Relaxed structures from a DFT study of the Al-terminated θ-CuAl2(110) / 3.3 N atoms per nm² / Al2-terminated θ-CuAl2(110) junction

They can include metastable forms and reference structures, such as a clean host or a free molecule. Learned potentials proposed many of the starting structures, and made any amorphous part.

The stack (Al66Cu36N2), relaxed in r2SCAN under constraints:
104
Lattice="8.3567 0 0 -4.0468 7.3115 0 0 0 36" pbc="T T F"
Al 3.536 1.273 6.5
Al -0.599 3.71 6.5
Al 3.624 6.147 6.5
Cu 1.425 0.054 7.27
Cu -0.642 1.273 7.27
Cu 5.647 2.492 7.27
Cu 3.58 3.71 7.27
Cu 1.513 4.929 7.27
Cu -0.555 6.147 7.27
Al 5.603 0.054 8.041
Al 1.469 2.492 8.041
Al -2.666 4.929 8.041
Al 0 0 9.392
Al 2.85 0.109 9.392
Al 4.222 2.437 9.392
Al -1.285 2.546 9.392
Al 0.088 4.874 9.392
Al 2.937 4.983 9.392
Al 5.603 0.054 10.744
Al 1.469 2.492 10.744
Al -2.666 4.929 10.744
Cu 1.423 0.052 11.516
Cu -0.64 1.271 11.508
Cu 5.651 2.483 11.493
Cu 3.578 3.709 11.498
Cu 1.509 4.941 11.496
Cu -0.557 6.151 11.511
Al 3.535 1.272 12.216
Al -0.593 3.711 12.239
Al 3.622 6.145 12.24
Al 6.278 1.217 13.622
Al 0.758 1.33 13.639
Al 2.111 3.647 13.567
Al 5.047 3.795 13.551
Al 0.887 6.182 13.643
Al -1.969 6.112 13.654
Al 3.537 1.19 14.889
Al -0.55 3.711 14.944
Al 3.572 6.266 14.926
Cu 1.44 0.092 15.747
Cu 5.614 2.518 15.677
Cu -0.666 1.307 15.838
Al 3.587 3.661 15.8
Cu -0.535 6.174 15.759
Cu 1.549 4.921 15.859
Al 5.532 0.13 16.609
Al -2.598 4.995 16.648
Al 1.436 2.432 16.688
Al 0.07 0.169 17.983
Al 2.912 0.25 17.975
Al 6.773 2.405 17.979
N -1.519 4.247 18.022
Al 0.149 5.034 17.996
N 4.516 5.636 17.965
Cu 4.106 2.382 18.066
Al 2.875 4.799 18.108
Al 5.524 0.137 19.341
Al 1.525 2.501 19.385
Al -2.711 4.935 19.354
Cu -0.661 1.309 20.123
Cu 1.421 0.096 20.204
Cu 1.485 4.969 20.161
Cu -0.574 6.207 20.207
Cu 5.608 2.504 20.267
Cu 3.562 3.722 20.288
Al 3.515 1.302 20.983
Al -0.581 3.717 21.011
Al 3.568 6.211 21.01
Al 6.285 1.234 22.325
Al 0.753 1.349 22.312
Al 2.118 3.681 22.335
Al 5.002 3.808 22.335
Al -1.987 6.137 22.307
Al 0.854 6.225 22.321
Al 3.521 1.298 23.699
Al -0.61 3.738 23.712
Al 3.61 6.177 23.709
Cu 1.411 0.082 24.433
Cu -0.656 1.3 24.433
Cu 5.633 2.519 24.433
Cu 3.566 3.738 24.433
Cu 1.499 4.956 24.433
Cu -0.568 6.175 24.433
Al 5.59 0.082 25.203
Al 1.455 2.519 25.203
Al -2.679 4.956 25.203
Al -0.014 0.027 26.554
Al 2.836 0.136 26.554
Al 4.209 2.465 26.554
Al -1.299 2.573 26.554
Al 0.074 4.902 26.554
Al 2.924 5.01 26.554
Al 5.59 0.082 27.906
Al 1.455 2.519 27.906
Al -2.679 4.956 27.906
Cu 1.411 0.082 28.676
Cu -0.656 1.3 28.676
Cu 5.633 2.519 28.676
Cu 3.566 3.738 28.676
Cu 1.499 4.956 28.676
Cu -0.568 6.175 28.676
Al 3.522 1.3 29.447
Al -0.612 3.738 29.447
Al 3.61 6.175 29.447

The stack (Al66Cu36N2), relaxed in r2SCAN under constraints:
104
Lattice="8.3567 0 0 -4.0468 7.3115 0 0 0 36" pbc="T T F"
Al 3.536 1.273 6.5
Al -0.599 3.71 6.5
Al 3.624 6.147 6.5
Cu 1.425 0.054 7.27
Cu -0.642 1.273 7.27
Cu 5.647 2.492 7.27
Cu 3.58 3.71 7.27
Cu 1.513 4.929 7.27
Cu -0.555 6.147 7.27
Al 5.603 0.054 8.041
Al 1.469 2.492 8.041
Al -2.666 4.929 8.041
Al 0 0 9.392
Al 2.85 0.109 9.392
Al 4.222 2.437 9.392
Al -1.285 2.546 9.392
Al 0.088 4.874 9.392
Al 2.937 4.983 9.392
Al 5.603 0.054 10.744
Al 1.469 2.492 10.744
Al -2.666 4.929 10.744
Cu 1.427 0.05 11.497
Cu -0.637 1.278 11.487
Cu 5.644 2.487 11.511
Cu 3.577 3.705 11.499
Cu 1.508 4.929 11.5
Cu -0.55 6.154 11.51
Al -0.595 3.712 12.237
Al 3.625 6.145 12.205
Al 3.531 1.271 12.254
Al 6.32 1.159 13.575
Al 0.783 1.313 13.601
Al 2.129 3.652 13.595
Al 5.005 3.794 13.596
Al -1.958 6.099 13.626
Al 0.854 6.174 13.64
Al -0.543 3.683 14.939
Al 3.633 6.15 14.884
Al 3.565 1.217 14.971
Cu 5.663 2.442 15.591
Cu 1.482 0.074 15.703
Cu 3.562 3.644 15.668
Cu 1.567 4.948 15.749
Cu -0.615 1.243 15.766
Cu -0.584 6.075 15.812
Al 5.61 0.063 16.527
Al 1.539 2.474 16.541
Al 5.623 4.87 16.551
Al 0.184 0.168 17.929
Al 2.992 0.208 17.929
Al -0.851 2.5 17.926
Al 4.397 2.473 17.928
N 6.038 3.544 17.934
Al 2.938 4.81 17.928
Al 0.333 5.141 17.93
N 4.571 5.675 17.929
Al 5.609 0.066 19.33
Al 1.538 2.478 19.315
Al 5.623 4.876 19.31
Cu -0.583 6.08 20.048
Cu -0.614 1.247 20.09
Cu 1.567 4.952 20.109
Cu 1.483 0.079 20.154
Cu 3.561 3.648 20.19
Cu 5.664 2.447 20.263
Al 3.566 1.222 20.889
Al -0.542 3.687 20.921
Al 3.634 6.154 20.973
Al -1.957 6.106 22.234
Al 0.853 6.18 22.219
Al 6.315 1.168 22.28
Al 0.784 1.323 22.252
Al 2.131 3.66 22.263
Al 5.008 3.802 22.26
Al 3.535 1.282 23.611
Al -0.591 3.722 23.625
Al 3.627 6.157 23.652
Cu 1.427 0.066 24.354
Cu -0.64 1.285 24.354
Cu 5.649 2.503 24.354
Cu 3.582 3.722 24.354
Cu 1.514 4.941 24.354
Cu -0.553 6.159 24.354
Al 5.605 0.066 25.124
Al 1.471 2.503 25.124
Al -2.664 4.941 25.124
Al 0.002 0.012 26.475
Al 2.852 0.121 26.475
Al 4.224 2.449 26.475
Al -1.283 2.558 26.475
Al 0.09 4.886 26.475
Al 2.939 4.995 26.475
Al 5.605 0.066 27.827
Al 1.471 2.503 27.827
Al -2.664 4.941 27.827
Cu 1.427 0.066 28.597
Cu -0.64 1.285 28.597
Cu 5.649 2.503 28.597
Cu 3.582 3.722 28.597
Cu 1.514 4.941 28.597
Cu -0.553 6.159 28.597
Al 3.538 1.285 29.368
Al -0.597 3.722 29.368
Al 3.626 6.159 29.368

The stack (Al66Cu36N2), relaxed in r2SCAN under constraints:
104
Lattice="8.3567 0 0 -4.0468 7.3115 0 0 0 36" pbc="T T F"
Al 3.536 1.273 6.5
Al -0.599 3.71 6.5
Al 3.624 6.147 6.5
Cu 1.425 0.054 7.27
Cu -0.642 1.273 7.27
Cu 5.647 2.492 7.27
Cu 3.58 3.71 7.27
Cu 1.513 4.929 7.27
Cu -0.555 6.147 7.27
Al 5.603 0.054 8.041
Al 1.469 2.492 8.041
Al -2.666 4.929 8.041
Al 0 0 9.392
Al 2.85 0.109 9.392
Al 4.222 2.437 9.392
Al -1.285 2.546 9.392
Al 0.088 4.874 9.392
Al 2.937 4.983 9.392
Al 5.603 0.054 10.744
Al 1.469 2.492 10.744
Al -2.666 4.929 10.744
Cu 1.425 0.056 11.493
Cu -0.655 1.275 11.495
Cu 5.643 2.491 11.512
Cu 3.582 3.712 11.513
Cu 1.516 4.927 11.514
Cu -0.544 6.143 11.498
Al 3.534 1.271 12.22
Al -0.602 3.707 12.248
Al 3.628 6.152 12.227
Al 0.782 1.374 13.551
Al 2.173 3.664 13.644
Al -1.989 6.045 13.551
Al 0.864 6.228 13.631
Al 6.318 1.219 13.653
Al 4.998 3.745 13.65
Al 3.625 1.349 14.901
Al 3.575 6.089 14.913
Al -0.597 3.71 14.957
Cu 1.475 4.933 15.707
Cu -0.585 6.135 15.708
Al 1.451 0.079 15.823
Cu -0.597 1.281 15.767
Cu 5.697 2.497 15.77
Cu 3.588 3.721 15.855
Al 5.598 0.034 16.639
Al 1.38 2.658 16.682
Al -2.563 4.816 16.687
N 4.434 0.716 18
Al -1.215 2.625 18.015
Al 4.296 2.553 17.992
Cu 0.018 4.728 18.023
Al 2.676 4.807 18.004
N 2.703 6.645 18.001
Al 0.056 0.124 18.085
Al -1.176 7.054 18.08
Al 5.59 0.02 19.364
Al 1.411 2.534 19.391
Al -2.585 4.885 19.397
Cu 3.585 3.704 20.138
Cu 1.439 0.048 20.172
Cu -0.639 1.286 20.242
Cu 5.665 2.49 20.227
Cu 1.498 4.905 20.287
Cu -0.546 6.1 20.307
Al 3.505 1.289 21.027
Al -0.594 3.692 21.02
Al 3.669 6.111 21.027
Al 6.299 1.22 22.333
Al 0.788 1.31 22.343
Al 2.17 3.633 22.345
Al 4.993 3.744 22.334
Al -1.994 6.075 22.354
Al 0.886 6.205 22.356
Al 3.538 1.263 23.729
Al -0.599 3.696 23.728
Al 3.627 6.136 23.729
Cu 1.427 0.043 24.454
Cu -0.641 1.261 24.454
Cu 5.649 2.48 24.454
Cu 3.581 3.698 24.454
Cu 1.514 4.917 24.454
Cu -0.553 6.136 24.454
Al 5.605 0.043 25.224
Al 1.47 2.48 25.224
Al -2.664 4.917 25.224
Al 2.851 0.097 26.576
Al 4.224 2.426 26.576
Al -1.283 2.534 26.576
Al 0.089 4.863 26.576
Al 2.939 4.971 26.576
Al 4.312 7.3 26.576
Al 5.605 0.043 27.927
Al 1.47 2.48 27.927
Al -2.664 4.917 27.927
Cu 1.427 0.043 28.697
Cu -0.641 1.261 28.697
Cu 5.649 2.48 28.697
Cu 3.581 3.698 28.697
Cu 1.514 4.917 28.697
Cu -0.553 6.136 28.697
Al 3.538 1.261 29.468
Al -0.597 3.698 29.468
Al 3.625 6.136 29.468

The stack (Al66Cu36N2), relaxed in r2SCAN under constraints:
104
Lattice="8.3567 0 0 -4.0468 7.3115 0 0 0 36" pbc="T T F"
Al 3.536 1.273 6.5
Al -0.599 3.71 6.5
Al 3.624 6.147 6.5
Cu 1.425 0.054 7.27
Cu -0.642 1.273 7.27
Cu 5.647 2.492 7.27
Cu 3.58 3.71 7.27
Cu 1.513 4.929 7.27
Cu -0.555 6.147 7.27
Al 5.603 0.054 8.041
Al 1.469 2.492 8.041
Al -2.666 4.929 8.041
Al 0 0 9.392
Al 2.85 0.109 9.392
Al 4.222 2.437 9.392
Al -1.285 2.546 9.392
Al 0.088 4.874 9.392
Al 2.937 4.983 9.392
Al 5.603 0.054 10.744
Al 1.469 2.492 10.744
Al -2.666 4.929 10.744
Cu 1.426 0.049 11.515
Cu -0.643 1.273 11.493
Cu 5.65 2.492 11.505
Cu 3.573 3.712 11.5
Cu 1.507 4.925 11.509
Cu -0.54 6.145 11.505
Al 3.544 1.272 12.205
Al 3.608 6.148 12.235
Al -0.597 3.709 12.27
Al 6.27 1.172 13.588
Al 0.741 1.415 13.573
Al 2.181 3.687 13.642
Al 4.982 3.757 13.587
Al -1.928 6.017 13.574
Al 0.877 6.16 13.681
Al 3.514 1.203 14.862
Al 3.564 6.13 14.912
Al -0.518 3.757 15.006
Cu 1.39 0.037 15.463
Cu -0.69 1.264 15.8
Cu 3.601 3.65 15.76
Al 5.634 2.496 15.89
Cu 1.556 4.886 15.89
Cu -0.55 6.174 15.854
Al 1.515 2.407 16.417
Al -2.702 5.085 16.501
Al 1.622 7.249 16.671
Al 3.28 0.231 17.989
Al 0.214 0.314 18.008
N 1.829 1.392 17.987
Al 0.091 4.882 18
Al 3.087 4.869 17.999
N 4.774 5.771 18.022
Cu 4.534 2.627 18.094
Al -1.28 2.617 18.156
Al 5.658 0.129 19.385
Al 1.538 2.447 19.539
Al -2.695 5.009 19.517
Cu 1.561 4.958 20.104
Cu -0.538 6.193 20.139
Cu -0.624 1.275 20.232
Cu 3.581 3.697 20.249
Cu 5.688 2.562 20.28
Cu 1.442 0.056 20.521
Al 3.612 1.281 21.041
Al -0.539 3.756 20.962
Al 3.578 6.168 21.076
Al 2.181 3.74 22.35
Al 0.881 6.207 22.317
Al 6.286 1.234 22.36
Al 0.779 1.437 22.419
Al 4.994 3.768 22.37
Al -1.917 6.041 22.418
Al 3.56 1.296 23.738
Al -0.58 3.742 23.719
Al 3.62 6.181 23.756
Cu 1.438 0.085 24.476
Cu -0.629 1.304 24.476
Cu 5.66 2.522 24.476
Cu 3.593 3.741 24.476
Cu 1.526 4.959 24.476
Cu -0.541 6.178 24.476
Al 5.617 0.085 25.246
Al 1.482 2.522 25.246
Al -2.652 4.959 25.246
Al 0.013 0.031 26.597
Al 2.863 0.139 26.597
Al 4.236 2.468 26.597
Al -1.271 2.577 26.597
Al 0.101 4.905 26.597
Al 2.951 5.014 26.597
Al 5.617 0.085 27.949
Al 1.482 2.522 27.949
Al -2.652 4.959 27.949
Cu 1.438 0.085 28.719
Cu -0.629 1.304 28.719
Cu 5.66 2.522 28.719
Cu 3.593 3.741 28.719
Cu 1.526 4.959 28.719
Cu -0.541 6.178 28.719
Al 3.549 1.304 29.49
Al -0.585 3.741 29.49
Al 3.637 6.178 29.49

The stack (Al68Cu37N2), relaxed in r2SCAN under constraints:
107
Lattice="8.3567 0 0 -4.0468 7.3115 0 0 0 36" pbc="T T F"
Al 3.536 1.273 6.5
Al -0.599 3.71 6.5
Al 3.624 6.147 6.5
Cu 1.425 0.054 7.27
Cu -0.642 1.273 7.27
Cu 5.647 2.492 7.27
Cu 3.58 3.71 7.27
Cu 1.513 4.929 7.27
Cu -0.555 6.147 7.27
Al 5.603 0.054 8.041
Al 1.469 2.492 8.041
Al -2.666 4.929 8.041
Al 0 0 9.392
Al 2.85 0.109 9.392
Al 4.222 2.437 9.392
Al -1.285 2.546 9.392
Al 0.088 4.874 9.392
Al 2.937 4.983 9.392
Al 5.603 0.054 10.744
Al 1.469 2.492 10.744
Al -2.666 4.929 10.744
Cu 1.416 0.061 11.524
Cu -0.643 1.279 11.505
Cu 5.645 2.501 11.498
Cu 3.57 3.714 11.524
Cu 1.507 4.927 11.506
Cu -0.564 6.145 11.498
Al 3.531 1.276 12.104
Al -0.599 3.71 12.131
Al 3.614 6.153 12.115
Al 6.298 1.281 13.601
Al 4.966 3.731 13.631
Al -1.968 6.145 13.631
Al 0.82 6.166 13.601
Al 0.736 1.282 13.68
Al 2.174 3.722 13.681
Al 3.452 1.323 14.672
Al -0.549 3.682 14.702
Al 3.618 6.151 14.691
Cu 1.504 2.471 15.848
Al 5.587 0.064 15.87
Cu 5.568 2.453 15.935
Al -2.614 4.898 15.942
Cu -0.559 6.236 15.934
Cu -0.667 1.316 15.954
Cu 1.464 4.93 15.956
Cu 1.357 0.022 16.141
Cu 3.575 3.785 16.142
Al -0.424 3.608 17.248
Al 3.441 1.329 17.263
Al 3.67 6.122 17.272
N -1.728 4.377 18.346
Al 0.736 1.393 18.353
Al 6.279 1.399 18.407
Al 2.076 3.668 18.354
Al 4.832 3.728 18.43
Al 0.709 6.125 18.406
Al -2.028 6.264 18.43
N 2.426 6.855 18.443
Al 3.334 1.395 19.893
Al -0.884 3.881 20.021
Al 3.345 6.314 20.046
Cu 1.211 0.146 20.537
Cu 3.398 3.857 20.537
Cu -0.794 1.473 20.639
Cu 5.419 2.541 20.638
Cu 1.266 4.969 20.639
Cu -0.706 6.327 20.637
Al 1.298 2.595 21.422
Al 5.377 0.191 21.533
Al 5.463 5.066 21.472
Al 8.128 0.144 22.73
Al 2.602 0.26 22.745
Al 3.973 2.586 22.746
Al 2.704 5.119 22.73
Al 6.822 2.697 22.763
Al -0.162 5.025 22.763
Al 1.212 2.647 24.126
Al 5.426 5.089 24.135
Al 5.336 0.216 24.179
Cu 1.161 0.214 24.853
Cu 7.451 1.433 24.853
Cu 5.384 2.651 24.853
Cu 3.316 3.87 24.853
Cu 1.249 5.088 24.853
Cu -0.818 6.307 24.853
Al 3.273 1.433 25.623
Al -0.862 3.87 25.623
Al 3.36 6.307 25.623
Al 6.026 1.378 26.975
Al 0.519 1.487 26.975
Al 1.892 3.816 26.975
Al 4.741 3.924 26.975
Al -2.243 6.253 26.975
Al 0.607 6.361 26.975
Al 3.273 1.433 28.326
Al -0.862 3.87 28.326
Al 3.36 6.307 28.326
Cu 1.161 0.214 29.097
Cu 7.451 1.433 29.097
Cu 5.384 2.651 29.097
Cu 3.316 3.87 29.097
Cu 1.249 5.088 29.097
Cu -0.818 6.307 29.097
Al 5.34 0.214 29.867
Al 1.205 2.651 29.867
Al 5.427 5.088 29.867

One of the parted halves (Al36Cu18N2), relaxed in r2SCAN with the first 27 atoms held:
56
Lattice="8.3567 0 0 -4.0468 7.3115 0 0 0 36" pbc="T T F"
Cu 1.424 0.069 24.334
Cu -0.644 1.288 24.334
Cu 5.646 2.507 24.334
Cu 3.579 3.725 24.334
Cu 1.511 4.944 24.334
Cu -0.556 6.162 24.334
Al 5.602 0.069 25.105
Al 1.467 2.507 25.105
Al -2.667 4.944 25.105
Al -0.001 0.015 26.456
Al 2.848 0.124 26.456
Al 4.221 2.452 26.456
Al -1.286 2.561 26.456
Al 0.087 4.889 26.456
Al 2.936 4.998 26.456
Al 5.602 0.069 27.808
Al 1.467 2.507 27.808
Al -2.667 4.944 27.808
Cu 1.424 0.069 28.578
Cu -0.644 1.288 28.578
Cu 5.646 2.507 28.578
Cu 3.579 3.725 28.578
Cu 1.511 4.944 28.578
Cu -0.556 6.162 28.578
Al 3.535 1.288 29.348
Al -0.6 3.725 29.348
Al 3.622 6.162 29.348
N 4.197 0.893 17.461
N 2.96 6.549 17.457
Al 0.114 0.226 17.839
Al 4.354 2.654 17.841
Al 2.808 4.79 17.841
Al -1.316 7.218 17.84
Al -1.24 2.634 18.132
Al 0.04 4.809 18.135
Al 5.602 0.064 18.298
Al 1.389 2.552 19.42
Al -2.588 4.897 19.418
Cu 1.424 0.069 20.072
Cu 7.667 1.225 20.14
Cu 5.616 2.436 20.141
Cu 3.579 3.724 20.072
Cu 1.543 5.014 20.139
Cu -0.51 6.223 20.141
Al 3.503 1.306 20.881
Al -0.6 3.725 20.891
Al 3.654 6.143 20.88
Al 0.774 1.334 22.229
Al 2.158 3.682 22.229
Al 5 3.769 22.229
Al -1.973 6.117 22.229
Al 6.285 1.228 22.251
Al 0.873 6.223 22.251
Al 3.535 1.288 23.602
Al -0.6 3.725 23.568
Al 3.622 6.163 23.601

One of the parted halves (Al36Cu18N2), relaxed in r2SCAN with the first 21 atoms held:
56
Lattice="8.3567 0 0 -4.0468 7.3115 0 0 0 36" pbc="T T F"
Al 3.536 1.273 6.5
Al -0.599 3.71 6.5
Al 3.624 6.147 6.5
Cu 1.425 0.054 7.27
Cu -0.642 1.273 7.27
Cu 5.647 2.492 7.27
Cu 3.58 3.71 7.27
Cu 1.513 4.929 7.27
Cu -0.555 6.147 7.27
Al 5.603 0.054 8.041
Al 1.469 2.492 8.041
Al -2.666 4.929 8.041
Al 0 0 9.392
Al 2.85 0.109 9.392
Al 4.222 2.437 9.392
Al -1.285 2.546 9.392
Al 0.088 4.874 9.392
Al 2.937 4.983 9.392
Al 5.603 0.054 10.744
Al 1.469 2.492 10.744
Al -2.666 4.929 10.744
Cu 1.415 0.046 11.492
Cu -0.642 1.279 11.497
Cu 5.651 2.502 11.5
Cu 3.585 3.724 11.521
Cu 1.517 4.919 11.503
Cu -0.555 6.14 11.498
Al 3.535 1.276 12.214
Al -0.586 3.701 12.263
Al 3.619 6.157 12.277
Al 6.322 1.232 13.609
Al 0.763 1.327 13.601
Al 2.156 3.637 13.628
Al 5.023 3.732 13.632
Al -2.032 6.102 13.577
Al 0.889 6.235 13.563
Al 3.577 1.275 14.886
Al -0.524 3.615 14.976
Al 3.641 6.156 15.009
Cu -0.577 6.124 15.559
Cu 1.487 0.176 15.728
Cu 3.622 3.68 15.727
Cu 1.522 4.98 15.673
Cu 7.695 1.184 15.781
Cu 5.696 2.461 15.764
Al -2.612 4.955 16.41
Al 1.523 2.503 16.817
Al 1.474 7.293 16.761
Al -0.027 4.708 17.606
Al 2.932 5.018 17.758
Al -1.197 2.413 17.946
N 2.949 3.176 17.863
Al -1.306 7.061 17.895
Al -3.96 7.253 17.929
Al 4.501 2.231 18.042
N 4.397 0.437 18.172

One of the parted halves (Al31Cu18), relaxed in r2SCAN with the first 21 atoms held:
49
Lattice="8.3567 0 0 -4.0468 7.3115 0 0 0 36" pbc="T T F"
Al 3.536 1.273 6.5
Al -0.599 3.71 6.5
Al 3.624 6.147 6.5
Cu 1.425 0.054 7.27
Cu -0.642 1.273 7.27
Cu 5.647 2.492 7.27
Cu 3.58 3.71 7.27
Cu 1.513 4.929 7.27
Cu -0.555 6.147 7.27
Al 5.603 0.054 8.041
Al 1.469 2.492 8.041
Al -2.666 4.929 8.041
Al 0 0 9.392
Al 2.85 0.109 9.392
Al 4.222 2.437 9.392
Al -1.285 2.546 9.392
Al 0.088 4.874 9.392
Al 2.937 4.983 9.392
Al 5.603 0.054 10.744
Al 1.469 2.492 10.744
Al -2.666 4.929 10.744
Cu 1.442 0.076 11.498
Cu -0.633 1.299 11.498
Cu 5.647 2.492 11.491
Cu 3.57 3.685 11.497
Cu 1.494 4.908 11.497
Cu -0.555 6.148 11.491
Al 3.624 6.147 12.093
Al 3.554 1.263 12.302
Al -0.617 3.721 12.301
Al 6.302 1.237 13.594
Al 0.773 1.313 13.621
Al 2.166 3.677 13.621
Al 4.992 3.752 13.592
Al -1.972 6.114 13.593
Al 0.863 6.186 13.592
Al 3.625 6.154 14.648
Al 3.523 1.287 15.043
Al -0.583 3.707 15.043
Cu 5.648 2.497 15.678
Cu -0.553 6.153 15.677
Cu 1.379 0.008 15.777
Cu -0.664 1.212 15.778
Cu 3.604 3.784 15.777
Cu 1.561 4.987 15.776
Al 1.471 2.498 16.141
Al 5.558 0.088 16.28
Al -2.617 4.907 16.28
Al 3.624 6.151 17.239

One of the parted halves (Al35Cu18N2), relaxed in r2SCAN with the first 27 atoms held:
55
Lattice="8.3567 0 0 -4.0468 7.3115 0 0 0 36" pbc="T T F"
Cu 1.424 0.069 24.334
Cu -0.644 1.288 24.334
Cu 5.646 2.507 24.334
Cu 3.579 3.725 24.334
Cu 1.511 4.944 24.334
Cu -0.556 6.162 24.334
Al 5.602 0.069 25.105
Al 1.467 2.507 25.105
Al -2.667 4.944 25.105
Al -0.001 0.015 26.456
Al 2.848 0.124 26.456
Al 4.221 2.452 26.456
Al -1.286 2.561 26.456
Al 0.087 4.889 26.456
Al 2.936 4.998 26.456
Al 5.602 0.069 27.808
Al 1.467 2.507 27.808
Al -2.667 4.944 27.808
Cu 1.424 0.069 28.578
Cu -0.644 1.288 28.578
Cu 5.646 2.507 28.578
Cu 3.579 3.725 28.578
Cu 1.511 4.944 28.578
Cu -0.556 6.162 28.578
Al 3.535 1.288 29.348
Al -0.6 3.725 29.348
Al 3.622 6.162 29.348
Al 0.319 1.092 17.542
Al 6.532 2.883 17.672
Al -1.769 6.724 17.663
N -1.574 4.793 17.751
Al 4.028 1.78 17.948
N 0.111 7.122 17.906
Al 0.224 5.2 18.183
Al 1.584 2.646 19.212
Al 5.459 0.011 19.407
Al -2.559 4.884 19.489
Cu -0.665 1.333 19.884
Cu 1.378 0.078 20.021
Cu 5.592 2.444 20.039
Cu 3.609 3.76 20.11
Cu 1.496 4.94 20.156
Cu -0.615 6.169 20.443
Al 3.603 6.202 20.708
Al 3.457 1.344 20.947
Al -0.578 3.637 20.936
Al 0.737 1.319 22.17
Al 6.349 1.285 22.194
Al 2.141 3.634 22.218
Al 4.965 3.681 22.222
Al -2.131 6.078 22.3
Al 0.969 6.259 22.29
Al 3.612 6.176 23.55
Al 3.529 1.301 23.628
Al -0.593 3.707 23.605

One of the parted halves (Al36Cu18N2), relaxed in r2SCAN with the first 27 atoms held:
56
Lattice="8.3567 0 0 -4.0468 7.3115 0 0 0 36" pbc="T T F"
Cu 1.424 0.069 24.334
Cu -0.644 1.288 24.334
Cu 5.646 2.507 24.334
Cu 3.579 3.725 24.334
Cu 1.511 4.944 24.334
Cu -0.556 6.162 24.334
Al 5.602 0.069 25.105
Al 1.467 2.507 25.105
Al -2.667 4.944 25.105
Al -0.001 0.015 26.456
Al 2.848 0.124 26.456
Al 4.221 2.452 26.456
Al -1.286 2.561 26.456
Al 0.087 4.889 26.456
Al 2.936 4.998 26.456
Al 5.602 0.069 27.808
Al 1.467 2.507 27.808
Al -2.667 4.944 27.808
Cu 1.424 0.069 28.578
Cu -0.644 1.288 28.578
Cu 5.646 2.507 28.578
Cu 3.579 3.725 28.578
Cu 1.511 4.944 28.578
Cu -0.556 6.162 28.578
Al 3.535 1.288 29.348
Al -0.6 3.725 29.348
Al 3.622 6.162 29.348
N 4.403 0.449 17.666
Al 4.509 2.244 17.797
Al -1.189 2.422 17.889
Al -1.3 7.075 17.942
Al -3.955 7.262 17.907
N 2.955 3.187 17.973
Al 2.938 5.03 18.083
Al -0.025 4.719 18.234
Al 1.531 2.514 19.022
Al 1.478 7.303 19.076
Al -2.611 4.968 19.43
Cu 1.489 0.186 20.109
Cu -0.659 1.195 20.055
Cu 5.7 2.475 20.074
Cu 3.625 3.693 20.115
Cu 1.525 4.99 20.166
Cu -0.576 6.135 20.279
Al 3.642 6.168 20.834
Al 3.581 1.286 20.949
Al -0.521 3.626 20.863
Al 6.324 1.243 22.227
Al 0.766 1.344 22.233
Al 2.158 3.653 22.216
Al 5.02 3.742 22.213
Al -2.034 6.111 22.26
Al 0.89 6.25 22.272
Al 3.535 1.293 23.62
Al -0.59 3.715 23.583
Al 3.622 6.165 23.569

One of the parted halves (Al36Cu18N2), relaxed in r2SCAN with the first 21 atoms held:
56
Lattice="8.3567 0 0 -4.0468 7.3115 0 0 0 36" pbc="T T F"
Al 3.536 1.273 6.5
Al -0.599 3.71 6.5
Al 3.624 6.147 6.5
Cu 1.425 0.054 7.27
Cu -0.642 1.273 7.27
Cu 5.647 2.492 7.27
Cu 3.58 3.71 7.27
Cu 1.513 4.929 7.27
Cu -0.555 6.147 7.27
Al 5.603 0.054 8.041
Al 1.469 2.492 8.041
Al -2.666 4.929 8.041
Al 0 0 9.392
Al 2.85 0.109 9.392
Al 4.222 2.437 9.392
Al -1.285 2.546 9.392
Al 0.088 4.874 9.392
Al 2.937 4.983 9.392
Al 5.603 0.054 10.744
Al 1.469 2.492 10.744
Al -2.666 4.929 10.744
Cu 1.425 0.054 11.491
Cu -0.635 1.282 11.495
Cu 5.651 2.503 11.495
Cu 3.58 3.71 11.491
Cu 1.508 4.918 11.495
Cu -0.562 6.138 11.495
Al 3.54 1.271 12.234
Al 3.62 6.149 12.233
Al -0.599 3.71 12.276
Al 6.286 1.213 13.579
Al 0.776 1.317 13.604
Al 2.16 3.665 13.603
Al 4.999 3.754 13.605
Al -1.974 6.102 13.605
Al 0.873 6.206 13.579
Al -0.6 3.709 14.948
Al 3.504 1.29 14.954
Al 3.656 6.127 14.951
Cu 7.667 1.211 15.691
Cu 5.614 2.418 15.693
Cu 1.543 4.998 15.69
Cu -0.508 6.209 15.693
Cu 1.424 0.054 15.762
Cu 3.579 3.709 15.761
Al 1.389 2.537 16.414
Al -2.588 4.881 16.417
Al 5.596 0.055 17.534
Al -1.244 2.621 17.701
Al 0.04 4.796 17.696
Al 0.112 0.214 17.993
Al 4.35 2.64 17.994
Al 2.804 4.775 17.992
Al -1.318 7.205 17.993
N 4.193 0.881 18.378
N 2.956 6.536 18.368

One of the parted halves (Al30Cu18), relaxed in r2SCAN with the first 27 atoms held:
48
Lattice="8.3567 0 0 -4.0468 7.3115 0 0 0 36" pbc="T T F"
Cu 1.424 0.069 24.334
Cu -0.644 1.288 24.334
Cu 5.646 2.507 24.334
Cu 3.579 3.725 24.334
Cu 1.511 4.944 24.334
Cu -0.556 6.162 24.334
Al 5.602 0.069 25.105
Al 1.467 2.507 25.105
Al -2.667 4.944 25.105
Al -0.001 0.015 26.456
Al 2.848 0.124 26.456
Al 4.221 2.452 26.456
Al -1.286 2.561 26.456
Al 0.087 4.889 26.456
Al 2.936 4.998 26.456
Al 5.602 0.069 27.808
Al 1.467 2.507 27.808
Al -2.667 4.944 27.808
Cu 1.424 0.069 28.578
Cu -0.644 1.288 28.578
Cu 5.646 2.507 28.578
Cu 3.579 3.725 28.578
Cu 1.511 4.944 28.578
Cu -0.556 6.162 28.578
Al 3.535 1.288 29.348
Al -0.6 3.725 29.348
Al 3.622 6.162 29.348
Al 5.604 0.075 19.652
Al 1.47 2.512 19.651
Al -2.664 4.949 19.653
Cu 1.427 0.074 20.136
Cu -0.641 1.293 20.136
Cu 5.648 2.512 20.138
Cu 3.581 3.73 20.138
Cu 1.515 4.949 20.14
Cu -0.554 6.168 20.139
Al 3.536 1.293 20.833
Al -0.597 3.73 20.833
Al 3.625 6.168 20.832
Al 0.771 1.326 22.247
Al 6.301 1.255 22.247
Al 2.165 3.691 22.247
Al 4.993 3.763 22.249
Al -1.968 6.129 22.247
Al 0.86 6.202 22.249
Al 3.535 1.288 23.575
Al -0.6 3.726 23.575
Al 3.623 6.162 23.575
